Relaxed structures from a DFT study of the Σ37 (743)[-111] symmetric tilt grain boundary in CsCl-type RhAl

They can include metastable forms and reference structures, such as a clean host or a free molecule. Learned potentials proposed many of the starting structures, and made any amorphous part.

One form of the boundary (70 Al and 70 Rh atoms), relaxed in r2SCAN:
140
Lattice="5.159 0 0 1.7197 14.7931 0 0 0 24.8106" pbc="T T T"
Al 2.592 4.315 0.524
Rh 5.153 4.308 0.516
Al 2.564 0.137 0.725
Rh 5.142 0.14 0.723
Rh 1.696 10.714 0.892
Al 4.258 10.706 0.891
Rh 1.726 6.489 1.465
Al 4.308 6.471 1.515
Rh 1.703 2.328 1.881
Al 4.292 2.335 1.894
Rh 3.399 12.938 1.987
Al 5.99 12.937 2
Rh 3.418 8.682 2.269
Al 5.965 8.686 2.276
Al 0.858 4.501 3.022
Rh 3.421 4.499 2.98
Rh 3.417 0.319 3.135
Al 0.831 0.333 3.182
Rh 5.107 10.94 3.213
Al 2.529 10.908 3.262
Rh 5.133 6.675 3.922
Al 2.56 6.646 4.124
Al 2.552 2.512 4.431
Rh 5.118 2.501 4.388
Rh 1.682 13.079 4.417
Al 4.271 13.084 4.433
Rh 1.683 8.921 4.527
Al 4.25 8.891 4.578
Rh 1.685 0.395 5.55
Rh 1.676 4.694 5.505
Al 4.248 0.397 5.579
Al 4.236 4.728 5.572
Rh 3.411 11.032 5.559
Al 5.981 11.039 5.575
Al 2.564 8.894 6.795
Rh 5.127 9.031 6.827
Al 0.834 2.489 6.938
Al 2.526 13.06 6.914
Rh 5.094 13.069 6.91
Rh 3.409 2.425 6.955
Al 0.8 6.597 7.152
Rh 3.385 6.551 7.463
Rh 3.424 10.893 8.223
Al 5.997 10.915 8.189
Rh 1.702 0.269 8.314
Al 4.263 0.28 8.273
Al 4.293 4.423 8.423
Rh 1.701 4.448 8.46
Al 4.241 8.614 9.061
Rh 1.687 8.657 9.102
Rh 1.701 12.901 9.407
Al 4.29 12.91 9.383
Al 2.578 2.296 9.487
Rh 5.144 2.275 9.529
Al 2.582 6.434 9.854
Rh 5.16 6.449 9.901
Al 2.545 10.666 10.503
Rh 5.144 10.679 10.543
Al 0.862 0.095 10.686
Rh 3.444 0.088 10.726
Al 0.88 4.27 10.868
Rh 3.449 4.264 10.912
Rh 3.428 8.47 11.461
Al 5.997 8.475 11.465
Rh 3.439 12.675 11.834
Al 6.014 12.673 11.827
Rh 1.732 2.076 11.99
Al 4.323 2.08 11.976
Rh 1.73 6.283 12.315
Al 4.325 6.277 12.304
Rh 1.726 10.485 12.922
Al 4.286 10.478 12.929
Rh 1.737 14.653 13.128
Al 4.314 14.656 13.13
Al 2.621 4.088 13.296
Rh 5.183 4.079 13.298
Al 2.571 8.322 13.92
Rh 5.153 8.304 13.871
Al 2.587 12.458 14.3
Rh 5.176 12.465 14.287
Al 0.889 1.856 14.405
Rh 3.479 1.855 14.392
Al 0.914 6.107 14.681
Rh 3.461 6.111 14.675
Rh 3.457 10.294 15.385
Al 6.021 10.292 15.428
Rh 3.461 14.474 15.54
Rh 1.772 3.853 15.618
Al 6.047 14.46 15.587
Al 4.35 3.886 15.667
Rh 1.745 8.118 16.328
Al 4.318 8.148 16.529
Al 2.608 1.709 16.839
Rh 5.196 1.715 16.822
Rh 1.761 12.292 16.793
Al 4.327 12.281 16.836
Rh 5.196 5.872 16.932
Al 2.628 5.902 16.983
Rh 5.202 10.099 17.91
Al 0.898 3.754 17.98
Rh 3.468 3.761 17.964
Al 2.643 10.065 17.977
Al 2.631 14.396 17.984
Rh 5.194 14.398 17.955
Rh 1.752 5.762 19.232
Al 4.314 5.899 19.2
Rh 1.785 1.724 19.316
Al 4.352 1.733 19.32
Al 6.045 12.304 19.343
Rh 3.47 12.368 19.36
Al 6.079 8.196 19.558
Rh 3.493 8.242 19.868
Al 0.882 3.878 20.594
Rh 3.454 3.9 20.628
Al 2.615 14.513 20.678
Rh 5.176 14.524 20.719
Al 2.586 10.37 20.829
Rh 5.177 10.345 20.865
Rh 5.192 6.136 21.507
Al 2.638 6.179 21.466
Al 2.589 1.883 21.788
Rh 5.178 1.892 21.813
Rh 1.734 12.518 21.935
Al 4.301 12.497 21.892
Rh 1.719 8.344 22.306
Al 4.297 8.359 22.259
Rh 1.734 4.114 22.949
Al 4.333 4.127 22.908
Rh 3.435 14.705 23.132
Al 6.017 14.698 23.091
Rh 3.43 10.53 23.318
Al 5.998 10.523 23.273
Al 0.882 6.318 23.87
Rh 3.45 6.324 23.867
Al 0.865 2.12 24.233
Rh 3.439 2.118 24.239
Al 2.556 12.713 24.382
Rh 5.147 12.717 24.395
Al 2.554 8.516 24.709
Rh 5.149 8.51 24.72

One form of the boundary (68 Al and 68 Rh atoms), relaxed in r2SCAN:
136
Lattice="5.159 0 0 1.7197 14.7931 0 0 0 24.1911" pbc="T T T"
Al 3.466 9.42 0.425
Rh 6.031 9.413 0.424
Rh 0.873 5.133 0.592
Al 3.442 5.134 0.591
Rh 0.863 0.975 0.96
Al 3.44 0.97 0.97
Rh 2.581 11.64 1.458
Al 5.178 11.645 1.462
Rh 2.58 7.392 1.698
Al 5.163 7.389 1.704
Rh 2.578 3.137 1.952
Al 5.142 3.133 1.958
Rh 4.292 13.799 2.436
Al 1.721 13.804 2.478
Al 1.724 9.645 2.81
Rh 4.3 9.635 2.776
Rh 4.289 5.364 2.936
Al 1.692 5.354 2.972
Rh 4.294 1.159 3.444
Al 1.709 1.146 3.489
Rh 5.996 11.827 3.907
Al 3.433 11.85 3.953
Al 3.432 7.644 4.109
Rh 6.001 7.633 4.081
Rh 0.828 3.351 4.329
Al 3.383 3.304 4.369
Rh 2.544 13.994 4.935
Al 5.135 13.961 4.971
Rh 2.568 5.602 5.232
Rh 2.563 9.819 5.158
Al 5.13 9.831 5.2
Al 5.147 5.629 5.269
Rh 2.521 1.293 5.896
Al 5.095 1.312 6.249
Al 1.68 7.787 6.547
Rh 4.244 7.802 6.549
Rh 4.273 11.981 6.497
Al 1.698 12.058 6.517
Al 1.705 3.598 6.64
Rh 4.27 3.743 6.607
Rh 2.56 5.735 7.888
Al 5.131 5.748 7.869
Rh 2.55 9.934 7.905
Al 5.115 9.937 7.876
Al 5.089 14.282 7.889
Rh 2.531 14.243 7.977
Rh 0.826 3.61 8.91
Al 3.394 3.562 8.856
Al 3.417 7.805 9.002
Rh 5.987 7.797 9.02
Al 3.412 12.058 9.029
Rh 5.977 12.039 9.082
Al 1.694 1.352 9.451
Rh 4.273 1.374 9.612
Al 1.676 5.596 10.169
Rh 4.254 5.627 10.217
Rh 4.28 9.846 10.303
Al 1.697 9.862 10.257
Al 1.72 14.009 10.494
Rh 4.284 14.004 10.542
Rh 2.562 3.354 11.177
Al 5.114 3.35 11.176
Rh 2.547 7.645 11.424
Al 5.139 7.642 11.413
Rh 2.566 11.855 11.598
Al 5.158 11.864 11.588
Al 3.443 1.158 12.031
Rh 0.867 1.169 12.08
Rh 0.848 5.38 12.52
Al 3.412 5.373 12.52
Al 3.437 9.659 12.687
Rh 6.005 9.66 12.687
Al 3.439 13.824 13.066
Rh 6.015 13.818 13.055
Al 1.701 3.148 13.557
Rh 4.297 3.154 13.554
Al 1.716 7.404 13.799
Rh 4.298 7.401 13.793
Rh 4.3 11.656 14.048
Al 1.737 11.661 14.054
Rh 2.587 0.994 14.532
Al 5.158 0.989 14.574
Al 5.155 5.148 14.906
Rh 2.579 5.158 14.872
Rh 2.59 9.429 15.031
Al 5.187 9.439 15.067
Rh 2.584 13.634 15.54
Al 5.17 13.647 15.585
Al 3.446 2.943 16.049
Rh 0.882 2.966 16.003
Al 3.446 7.15 16.204
Rh 0.878 7.16 16.177
Rh 6.051 11.442 16.424
Al 3.495 11.489 16.464
Rh 4.334 0.799 17.031
Al 1.743 0.832 17.066
Al 1.748 4.962 17.296
Rh 4.316 4.974 17.253
Rh 4.311 9.191 17.327
Al 1.732 9.164 17.365
Rh 4.357 13.5 17.991
Al 1.783 13.482 18.345
Al 5.181 2.735 18.612
Rh 2.605 2.812 18.592
Rh 2.635 6.991 18.645
Al 5.199 7.006 18.643
Rh 2.609 11.05 18.703
Al 5.173 11.195 18.736
Al 1.79 0.511 19.985
Al 1.763 4.856 19.972
Rh 4.329 4.859 20.001
Al 1.748 9.045 19.965
Rh 4.319 9.058 19.984
Rh 4.347 0.55 20.072
Al 3.484 11.231 20.952
Rh 6.053 11.184 21.006
Al 3.466 2.735 21.125
Rh 0.892 6.996 21.116
Al 3.462 6.989 21.098
Rh 0.901 2.754 21.178
Al 5.184 13.441 21.547
Rh 2.605 13.419 21.707
Rh 2.625 9.166 22.312
Al 5.202 9.197 22.265
Rh 2.598 4.947 22.399
Al 5.182 4.931 22.353
Rh 2.595 0.789 22.638
Al 5.159 0.784 22.59
Al 1.765 11.443 23.272
Rh 4.316 11.439 23.273
Rh 4.331 7.148 23.519
Al 1.739 7.151 23.509
Al 1.721 2.929 23.684
Rh 4.313 2.938 23.694
Al 3.435 13.635 24.126
Rh 6.011 13.625 24.175

One form of the boundary (70 Al and 70 Rh atoms), relaxed in r2SCAN:
140
Lattice="5.159 0 0 1.7197 14.7931 0 0 0 24.8563" pbc="T T T"
Al 2.497 8.467 0.258
Rh 5.081 8.47 0.262
Rh 5.121 4.248 0.824
Al 2.559 4.254 0.859
Al 2.555 0.076 1.107
Rh 5.127 0.07 1.076
Rh 1.662 10.668 1.285
Al 4.242 10.674 1.315
Rh 1.659 6.446 1.724
Al 4.226 6.404 1.795
Rh 1.691 2.251 2.141
Al 4.263 2.237 2.174
Rh 3.393 12.86 2.296
Al 5.956 12.883 2.322
Rh 3.351 8.668 2.62
Al 5.894 8.667 2.633
Rh 3.345 4.353 3.322
Al 0.785 4.345 3.442
Al 0.809 0.335 3.619
Rh 3.385 0.291 3.597
Rh 5.074 10.954 3.731
Al 2.506 10.88 3.767
Al 2.511 6.605 4.131
Rh 5.073 6.587 4.071
Rh 1.603 8.722 4.885
Al 4.177 8.681 4.945
Rh 1.721 2.518 5
Al 4.267 2.54 4.969
Rh 3.407 13.137 4.996
Al 5.971 13.13 4.977
Al 2.561 0.425 6.129
Rh 5.13 0.437 6.147
Al 4.257 11.116 6.12
Rh 1.664 11.13 6.162
Al 2.609 4.627 6.254
Rh 5.164 4.639 6.297
Al 2.606 8.95 7.111
Rh 5.166 9.026 7.142
Al 0.854 2.519 7.409
Al 2.562 13.12 7.358
Rh 5.14 13.141 7.412
Rh 3.433 2.469 7.478
Al 0.884 6.696 7.522
Rh 3.457 6.687 7.832
Al 6.006 10.949 8.493
Rh 3.427 10.955 8.501
Rh 1.702 0.346 8.63
Al 4.302 0.351 8.62
Rh 1.741 4.528 8.802
Al 4.341 4.529 8.77
Rh 1.749 8.708 9.433
Al 4.306 8.685 9.406
Rh 1.718 12.951 9.784
Al 4.295 12.956 9.775
Al 2.595 2.358 9.907
Rh 5.172 2.351 9.918
Al 2.644 6.498 10.228
Rh 5.225 6.508 10.285
Al 2.576 10.719 10.849
Rh 5.169 10.731 10.848
Al 0.869 0.154 11.068
Rh 3.452 0.154 11.063
Al 0.908 4.337 11.28
Rh 3.478 4.328 11.274
Rh 3.481 8.523 11.79
Al 6.059 8.526 11.793
Rh 3.454 12.741 12.155
Al 6.028 12.735 12.193
Rh 1.748 2.141 12.333
Al 4.337 2.142 12.371
Rh 1.798 6.323 12.69
Al 4.382 6.326 12.686
Rh 1.757 10.545 13.252
Al 4.32 10.539 13.287
Rh 1.751 14.723 13.504
Al 4.324 14.717 13.536
Al 2.636 4.119 13.743
Rh 5.216 4.125 13.713
Rh 5.22 8.347 14.153
Al 2.653 8.39 14.223
Rh 5.188 12.542 14.57
Al 2.616 12.556 14.603
Al 0.922 1.911 14.75
Rh 3.486 1.933 14.724
Rh 3.528 6.126 15.048
Al 0.984 6.126 15.061
Rh 3.533 10.44 15.75
Al 6.094 10.448 15.871
Rh 3.493 14.502 16.025
Al 6.069 14.459 16.048
Rh 1.805 3.839 16.159
Al 4.373 3.913 16.195
Rh 1.806 8.206 16.499
Al 4.368 8.188 16.56
Rh 5.276 6.071 17.313
Al 0.908 1.663 17.405
Rh 3.472 1.656 17.425
Al 2.702 6.112 17.373
Al 2.611 12.253 17.397
Rh 5.158 12.275 17.428
Al 2.621 3.677 18.548
Rh 5.214 3.663 18.59
Rh 1.748 14.356 18.575
Al 4.317 14.368 18.558
Rh 1.714 10.154 18.725
Al 4.27 10.166 18.682
Al 4.273 5.843 19.54
Rh 1.713 5.767 19.57
Rh 1.738 1.652 19.84
Al 4.317 1.673 19.786
Al 6.024 12.274 19.837
Rh 3.446 12.324 19.906
Al 5.994 8.097 19.95
Rh 3.422 8.106 20.26
Al 0.872 3.844 20.921
Rh 3.452 3.838 20.929
Al 2.577 14.442 21.048
Rh 5.176 14.447 21.058
Al 2.538 10.264 21.198
Rh 5.138 10.265 21.23
Al 2.572 6.108 21.834
Rh 5.13 6.085 21.861
Al 2.584 1.837 22.203
Rh 5.16 1.842 22.212
Rh 1.707 12.442 22.346
Al 4.284 12.435 22.336
Rh 1.654 8.285 22.713
Al 4.235 8.295 22.656
Rh 1.709 4.062 23.276
Al 4.302 4.074 23.277
Rh 3.426 14.639 23.491
Al 6.009 14.639 23.496
Rh 3.4 10.465 23.702
Al 5.97 10.457 23.709
Al 0.819 6.267 24.221
Rh 3.398 6.27 24.218
Al 0.85 2.058 24.622
Rh 3.425 2.052 24.583
Al 2.542 12.651 24.799
Rh 5.13 12.652 24.761

The cleaved cell (70 Al and 70 Rh atoms), relaxed in r2SCAN:
140
Lattice="5.159 0 0 1.7197 14.7931 0 0 0 37.8106" pbc="T T F"
Al 2.598 4.858 6.285
Rh 5.178 4.868 6.345
Al 2.591 9.146 6.642
Rh 5.184 9.129 6.71
Al 0.822 2.667 7.164
Rh 3.404 2.699 7.322
Al 0.819 6.923 7.46
Rh 3.384 6.919 7.549
Al 5.989 11.167 7.86
Rh 3.386 11.1 8.004
Al 4.297 0.47 8.154
Rh 1.696 0.571 8.318
Al 4.284 4.712 8.597
Rh 1.703 4.738 8.667
Rh 1.705 8.895 9.027
Al 4.285 8.94 8.958
Al 4.297 13.15 9.116
Rh 1.706 13.117 9.273
Al 2.563 2.506 9.619
Rh 5.142 2.538 9.67
Al 2.583 6.732 9.944
Rh 5.146 6.731 10.005
Al 2.583 10.936 10.325
Rh 5.172 10.932 10.359
Al 0.874 0.302 10.627
Rh 3.462 0.305 10.679
Al 0.854 4.527 11.008
Rh 3.432 4.53 11.022
Rh 3.441 8.738 11.4
Al 6.012 8.743 11.389
Rh 3.475 12.91 11.732
Al 6.052 12.917 11.671
Rh 1.732 2.308 12.045
Al 4.307 2.302 12.028
Rh 1.731 6.546 12.401
Al 4.309 6.545 12.386
Rh 1.736 10.728 12.785
Al 4.315 10.733 12.772
Rh 0.028 0.103 13.085
Al 2.61 0.098 13.07
Al 2.602 4.327 13.386
Rh 5.17 4.329 13.393
Rh 5.174 8.548 13.821
Al 2.588 8.553 13.834
Al 2.608 12.699 14.16
Rh 5.201 12.702 14.164
Al 0.891 2.098 14.44
Rh 3.473 2.098 14.437
Al 0.896 6.358 14.791
Rh 3.466 6.356 14.788
Rh 3.465 10.534 15.219
Al 6.037 10.533 15.267
Rh 3.475 14.679 15.482
Al 6.054 14.671 15.519
Rh 1.757 4.122 15.726
Al 4.351 4.131 15.764
Rh 1.742 8.363 16.266
Al 4.325 8.372 16.307
Rh 1.772 12.5 16.643
Al 4.338 12.481 16.675
Rh 5.208 1.871 16.834
Al 2.616 1.864 16.858
Rh 5.214 6.152 17.137
Al 2.657 6.202 17.182
Rh 5.206 10.339 17.707
Al 2.621 10.366 17.741
Al 2.646 14.48 17.932
Rh 5.206 14.492 17.894
Rh 3.477 3.894 18.019
Al 0.896 3.87 18.061
Rh 3.52 8.241 18.707
Al 6.105 8.19 19.004
Rh 3.496 12.343 19.235
Rh 1.806 1.697 19.31
Al 4.375 1.701 19.31
Al 6.072 12.268 19.255
Rh 1.778 5.757 19.409
Al 4.337 5.908 19.444
Al 2.665 10.017 20.622
Al 2.652 14.36 20.626
Al 0.936 3.725 20.662
Rh 3.504 3.729 20.665
Rh 5.223 10.054 20.684
Rh 5.217 14.361 20.651
Rh 5.227 5.83 21.7
Al 2.657 5.856 21.657
Al 2.637 1.673 21.784
Rh 5.225 1.678 21.793
Rh 1.778 12.249 21.803
Al 4.344 12.234 21.762
Al 4.345 8.106 22.117
Rh 1.771 8.078 22.275
Rh 1.815 3.813 23.011
Al 4.388 3.847 22.975
Al 6.067 14.417 23.021
Rh 3.482 14.427 23.058
Al 6.039 10.245 23.183
Rh 3.473 10.253 23.214
Rh 3.497 6.071 23.941
Al 0.944 6.06 23.955
Al 0.915 1.815 24.216
Rh 3.51 1.809 24.211
Al 2.596 12.406 24.306
Rh 5.184 12.413 24.298
Al 2.589 8.276 24.707
Rh 5.177 8.268 24.732
Rh 5.23 4.036 25.324
Al 2.665 4.057 25.37
Rh 1.748 14.598 25.46
Al 4.324 14.609 25.476
Rh 1.724 10.439 25.686
Al 4.299 10.43 25.7
Al 4.347 6.247 26.309
Rh 1.77 6.253 26.281
Rh 1.773 2.027 26.589
Al 4.338 2.032 26.634
Rh 3.44 12.603 26.748
Al 6.013 12.601 26.758
Rh 3.437 8.474 27.121
Al 6.013 8.447 27.176
Rh 3.459 4.241 27.73
Rh 5.157 14.767 27.848
Al 0.863 0.014 27.888
Al 0.886 4.262 27.898
Rh 5.141 10.641 28.11
Al 2.566 10.613 28.156
Rh 5.162 6.53 28.586
Al 2.61 6.441 28.756
Rh 5.163 2.128 28.935
Al 2.605 2.239 29.081
Rh 1.702 12.786 29.125
Al 4.283 12.792 29.201
Rh 1.711 8.689 29.49
Al 4.285 8.622 29.658
Rh 1.705 0.152 30.204
Al 4.284 0.217 30.338
Rh 3.412 10.825 30.491
Al 5.998 10.76 30.623
Al 2.611 12.968 31.526
Rh 5.22 12.952 31.463

The cleaved cell (70 Al and 70 Rh atoms), relaxed in r2SCAN:
140
Lattice="5.159 0 0 1.7197 14.7931 0 0 0 37.8106" pbc="T T F"
Al 2.573 8.826 6.6
Rh 5.154 8.833 6.666
Al 2.575 13.038 6.945
Rh 5.171 13.024 7.017
Al 0.812 6.633 7.447
Rh 3.391 6.663 7.6
Al 5.969 10.85 7.815
Rh 3.375 10.844 7.892
Al 4.269 0.271 8.136
Rh 1.663 0.204 8.285
Al 4.296 4.42 8.393
Rh 1.69 4.521 8.556
Al 4.267 8.663 8.932
Rh 1.687 8.683 8.996
Al 2.576 2.286 9.331
Rh 1.7 12.803 9.345
Al 4.28 12.843 9.277
Rh 5.144 2.248 9.503
Al 2.554 6.461 9.889
Rh 5.13 6.497 9.94
Al 2.569 10.654 10.309
Rh 5.137 10.654 10.367
Rh 3.455 0.045 10.629
Al 0.863 0.051 10.598
Al 0.874 4.251 10.845
Rh 3.458 4.249 10.884
Rh 3.411 8.483 11.375
Al 5.989 8.484 11.372
Rh 3.441 12.64 11.732
Al 6.007 12.64 11.722
Rh 1.76 2.041 11.938
Al 4.337 2.049 11.881
Rh 1.72 6.283 12.285
Al 4.303 6.277 12.277
Rh 1.72 10.472 12.81
Al 4.288 10.466 12.8
Rh 1.743 14.62 13.044
Al 4.323 14.631 13.03
Al 2.623 4.063 13.23
Rh 5.185 4.059 13.245
Al 2.564 8.316 13.833
Rh 5.144 8.303 13.794
Al 2.587 12.434 14.199
Rh 5.175 12.44 14.194
Al 0.901 1.827 14.32
Rh 3.497 1.826 14.325
Al 0.906 6.099 14.621
Rh 3.456 6.102 14.622
Rh 3.456 10.283 15.298
Al 6.022 10.278 15.332
Rh 1.775 3.833 15.547
Rh 3.468 14.444 15.458
Al 6.053 14.432 15.5
Al 4.35 3.864 15.593
Rh 1.744 8.109 16.254
Al 4.319 8.136 16.422
Rh 5.204 1.689 16.745
Rh 1.761 12.267 16.712
Al 2.614 1.684 16.754
Al 4.328 12.254 16.754
Al 2.624 5.887 16.91
Rh 5.192 5.857 16.863
Rh 5.206 10.076 17.838
Al 0.898 3.736 17.897
Rh 3.468 3.742 17.883
Al 2.647 10.044 17.911
Al 2.635 14.368 17.901
Rh 5.197 14.371 17.876
Rh 1.75 5.759 19.148
Al 4.309 5.907 19.118
Rh 1.78 1.705 19.228
Al 4.348 1.71 19.23
Rh 3.475 12.347 19.292
Al 6.049 12.276 19.275
Al 6.079 8.198 19.527
Rh 3.492 8.244 19.828
Al 0.872 3.875 20.496
Rh 3.452 3.9 20.531
Al 2.616 14.485 20.597
Rh 5.177 14.496 20.634
Rh 5.179 10.342 20.824
Al 2.593 10.367 20.794
Al 2.636 6.204 21.378
Rh 5.194 6.157 21.414
Al 2.586 1.867 21.68
Rh 5.178 1.876 21.704
Rh 1.741 12.502 21.882
Al 4.307 12.484 21.853
Al 4.302 8.374 22.235
Rh 1.721 8.364 22.271
Rh 1.734 4.129 22.825
Al 4.33 4.14 22.79
Rh 3.439 14.683 23.045
Al 6.019 14.674 23.009
Rh 3.433 10.534 23.309
Al 6.006 10.53 23.266
Al 0.882 6.362 23.773
Rh 3.455 6.361 23.765
Al 0.859 2.108 24.1
Rh 3.44 2.105 24.093
Al 2.567 12.698 24.362
Rh 5.161 12.703 24.356
Al 2.568 8.548 24.717
Rh 5.155 8.546 24.717
Al 2.583 4.345 25.173
Rh 5.15 4.338 25.16
Rh 5.141 0.108 25.436
Al 2.566 0.103 25.453
Rh 1.701 10.722 25.74
Al 4.275 10.72 25.745
Al 4.307 6.55 26.21
Rh 1.728 6.551 26.15
Rh 1.701 2.32 26.485
Al 4.267 2.318 26.491
Rh 3.418 12.912 26.777
Al 6.003 12.922 26.841
Rh 3.431 8.732 27.139
Al 5.997 8.732 27.176
Rh 3.419 4.544 27.536
Al 0.843 4.553 27.57
Rh 3.402 0.308 27.841
Al 0.827 0.304 27.878
Rh 5.122 10.951 28.117
Al 2.544 10.919 28.187
Rh 5.118 6.739 28.588
Rh 5.101 2.514 28.818
Al 2.557 6.745 28.751
Al 2.525 2.521 28.906
Rh 1.65 13.132 29.245
Al 4.242 13.126 29.353
Rh 1.639 8.943 29.487
Al 4.244 8.897 29.646
Rh 1.647 4.691 29.884
Al 4.251 4.778 30.012
Rh 1.638 0.533 30.198
Al 4.242 0.487 30.328
Rh 3.43 11.086 30.446
Al 6 11.095 30.517
Rh 3.469 2.704 31.139
Al 0.852 2.711 31.211

The cleaved cell (70 Al and 70 Rh atoms), relaxed in r2SCAN under constraints:
140
Lattice="5.159 0 0 1.7197 14.7931 0 0 0 37.8106" pbc="T T F"
Al 2.602 4.616 6.257
Rh 5.176 4.621 6.311
Al 2.573 8.938 6.672
Rh 5.167 8.915 6.74
Al 0.819 2.41 7.144
Rh 3.4 2.435 7.293
Al 0.805 6.692 7.432
Rh 3.37 6.693 7.528
Al 5.972 10.934 7.924
Rh 3.372 10.875 8.06
Al 4.285 0.202 8.174
Rh 1.686 0.299 8.323
Rh 1.697 4.493 8.622
Al 4.281 4.468 8.553
Al 4.271 8.719 8.991
Rh 1.691 8.673 9.053
Al 4.286 12.898 9.195
Rh 1.697 12.864 9.335
Al 2.559 2.245 9.589
Rh 5.138 2.278 9.638
Al 2.578 6.501 9.911
Rh 5.137 6.503 9.966
Al 2.57 10.699 10.4
Rh 5.161 10.695 10.441
Al 0.87 0.04 10.651
Rh 3.453 0.044 10.705
Al 0.856 4.288 10.944
Rh 3.43 4.284 10.953
Rh 3.423 8.515 11.432
Al 5.995 8.523 11.434
Rh 3.466 12.655 11.823
Al 6.041 12.663 11.753
Al 4.307 2.048 11.991
Rh 1.73 2.054 12.007
Rh 1.725 6.318 12.334
Al 4.311 6.315 12.325
Rh 1.726 10.485 12.911
Al 4.286 10.478 12.919
Rh 1.737 14.653 13.118
Al 4.314 14.656 13.12
Al 2.621 4.088 13.286
Rh 5.183 4.079 13.288
Al 2.571 8.322 13.91
Rh 5.153 8.304 13.861
Al 2.587 12.458 14.289
Rh 5.176 12.465 14.276
Al 0.889 1.856 14.395
Rh 3.479 1.855 14.382
Al 0.914 6.107 14.671
Rh 3.461 6.111 14.665
Rh 3.457 10.294 15.375
Al 6.021 10.292 15.417
Rh 3.461 14.474 15.53
Rh 1.772 3.853 15.608
Al 6.047 14.46 15.577
Al 4.35 3.886 15.657
Rh 1.745 8.118 16.318
Al 4.318 8.148 16.519
Al 2.608 1.709 16.829
Rh 5.196 1.715 16.812
Rh 1.761 12.292 16.783
Al 4.327 12.281 16.826
Rh 5.196 5.872 16.922
Al 2.628 5.902 16.973
Rh 5.202 10.099 17.9
Rh 5.194 14.398 17.945
Al 0.898 3.754 17.97
Rh 3.468 3.761 17.954
Al 2.643 10.065 17.967
Al 2.631 14.396 17.974
Rh 1.752 5.762 19.222
Al 4.314 5.899 19.19
Rh 1.785 1.724 19.305
Al 4.352 1.733 19.309
Al 6.045 12.304 19.333
Rh 3.47 12.368 19.35
Al 6.079 8.196 19.548
Rh 3.493 8.242 19.858
Al 0.882 3.878 20.584
Rh 3.454 3.9 20.618
Al 2.615 14.513 20.668
Rh 5.176 14.524 20.709
Al 2.586 10.37 20.818
Rh 5.177 10.345 20.855
Rh 5.192 6.136 21.497
Al 2.638 6.179 21.456
Al 2.589 1.883 21.778
Rh 5.178 1.892 21.803
Rh 1.734 12.518 21.924
Al 4.301 12.497 21.882
Al 4.297 8.359 22.249
Rh 1.719 8.344 22.296
Rh 1.734 4.114 22.938
Al 4.333 4.127 22.898
Rh 3.435 14.705 23.121
Al 6.017 14.698 23.081
Rh 3.43 10.53 23.308
Al 5.998 10.523 23.263
Al 0.882 6.318 23.86
Rh 3.45 6.324 23.857
Al 0.865 2.12 24.222
Rh 3.439 2.118 24.229
Al 2.556 12.713 24.371
Rh 5.147 12.717 24.385
Al 2.554 8.516 24.699
Rh 5.149 8.51 24.71
Al 2.602 4.332 25.328
Rh 5.172 4.32 25.278
Al 2.554 0.117 25.522
Rh 5.135 0.115 25.504
Rh 1.682 10.706 25.725
Al 4.265 10.701 25.747
Rh 1.726 6.523 26.225
Al 4.299 6.519 26.267
Rh 1.717 2.325 26.605
Al 4.287 2.329 26.647
Rh 3.392 12.891 26.792
Al 5.972 12.888 26.806
Rh 3.404 8.739 27.113
Al 5.979 8.715 27.18
Rh 3.411 4.529 27.7
Al 0.813 0.308 27.925
Rh 3.387 0.269 27.885
Al 0.837 4.542 27.867
Rh 5.1 10.914 28.141
Al 2.526 10.887 28.184
Rh 5.126 6.802 28.558
Al 2.567 6.715 28.727
Rh 5.112 2.427 28.954
Al 2.554 2.536 29.092
Rh 1.656 13.068 29.16
Al 4.237 13.074 29.234
Rh 1.677 8.955 29.495
Al 4.248 8.885 29.666
Rh 1.657 0.443 30.236
Al 4.236 0.507 30.367
Rh 3.373 11.094 30.515
Al 5.959 11.031 30.648
Rh 5.176 13.232 31.492
Al 2.572 13.244 31.553
